Relaxed crystal structures

MnIr4Ga3 (Im-3m), relaxed in r2SCAN:
{"group": "Im-3m", "cell": {"a": 6.049}, "sites": [["Mn", "2a", 0, 0, 0], ["Ga", "6b", 0, 0.5, 0.5], ["Ir", "8c", 0.25, 0.25, 0.25]]}

MnIr3PtGa3 (I41/amd), relaxed in r2SCAN:
{"group": "I4_1/amd", "origin": 2, "cell": {"a": 8.206, "c": 13.391}, "sites": [["Mn", "8c", 0, 0, 0], ["Ir", "8e", 0, 0.25, 0.1337], ["Ir", "16g", 0.2527, 0.5027, 0.875], ["Pt", "4a", 0, 0.75, 0.125], ["Pt", "4b", 0, 0.25, 0.375], ["Ga", "8d", 0, 0, 0.5], ["Ga", "16h", 0, 0.0095, 0.7505]]}

MnIr4Ga3 (Fd-3m), relaxed in r2SCAN:
{"group": "Fd-3m", "origin": 2, "cell": {"a": 12.106}, "sites": [["Mn", "16c", 0, 0, 0], ["Ir", "8a", 0.125, 0.125, 0.125], ["Ir", "8b", 0.375, 0.375, 0.375], ["Ir", "48f", 0.3799, 0.125, 0.125], ["Ga", "16d", 0.5, 0.5, 0.5], ["Ga", "32e", 0.2468, 0.2468, 0.2468]]}

MnIr3Ga2 (Immm), relaxed in r2SCAN:
{"group": "Immm", "cell": {"a": 4.269, "b": 12.823, "c": 6.077}, "sites": [["Ga", "2a", 0, 0, 0], ["Mn", "4g", 0, 0.334, 0], ["Ga", "2c", 0.5, 0.5, 0], ["Ga", "4h", 0, 0.3267, 0.5], ["Ir", "4j", 0.5, 0, 0.2444], ["Ir", "8l", 0, 0.1632, 0.246]]}

MnNiRh2Ga2 (Immm), relaxed in r2SCAN:
{"group": "Immm", "cell": {"a": 4.194, "b": 12.462, "c": 6.071}, "sites": [["Ga", "2a", 0, 0, 0], ["Mn", "4g", 0, 0.3407, 0], ["Ga", "2c", 0.5, 0.5, 0], ["Ga", "4h", 0, 0.3282, 0.5], ["Ni", "4j", 0.5, 0, 0.2348], ["Rh", "8l", 0, 0.1613, 0.2445]]}

MnRh4Ga3 (Fd-3m), relaxed in r2SCAN:
{"group": "Fd-3m", "origin": 2, "cell": {"a": 12.031}, "sites": [["Mn", "16c", 0, 0, 0], ["Rh", "8a", 0.125, 0.125, 0.125], ["Rh", "8b", 0.375, 0.375, 0.375], ["Rh", "48f", 0.3803, 0.125, 0.125], ["Ga", "16d", 0.5, 0.5, 0.5], ["Ga", "32e", 0.2466, 0.2466, 0.2466]]}

MnRh3IrGa3 (Fd-3m), relaxed in r2SCAN:
{"group": "Fd-3m", "origin": 2, "cell": {"a": 12.051}, "sites": [["Mn", "16c", 0, 0, 0], ["Ir", "8a", 0.125, 0.125, 0.125], ["Ir", "8b", 0.375, 0.375, 0.375], ["Rh", "48f", 0.3803, 0.125, 0.125], ["Ga", "16d", 0.5, 0.5, 0.5], ["Ga", "32e", 0.2469, 0.2469, 0.2469]]}

MnIrGa2 (I4/mmm), relaxed in r2SCAN:
{"group": "I4/mmm", "cell": {"a": 3.996, "c": 7.046}, "sites": [["Mn", "2a", 0, 0, 0], ["Ir", "2b", 0, 0, 0.5], ["Ga", "4d", 0, 0.5, 0.25]]}

MnRh2Ir2Ga3 (F-43m), relaxed in r2SCAN:
{"group": "F-43m", "cell": {"a": 12.07}, "sites": [["Mn", "16e", 0.8749, 0.8749, 0.8749], ["Ga", "16e", 0.375, 0.375, 0.375], ["Ga", "16e", 0.1216, 0.1216, 0.1216], ["Ga", "16e", 0.6283, 0.6283, 0.6283], ["Ir", "4a", 0, 0, 0], ["Ir", "4b", 0.5, 0.5, 0.5], ["Ir", "24g", 0.495, 0.25, 0.25], ["Rh", "4c", 0.25, 0.25, 0.25], ["Rh", "4d", 0.75, 0.75, 0.75], ["Rh", "24f", 0.2552, 0, 0]]}
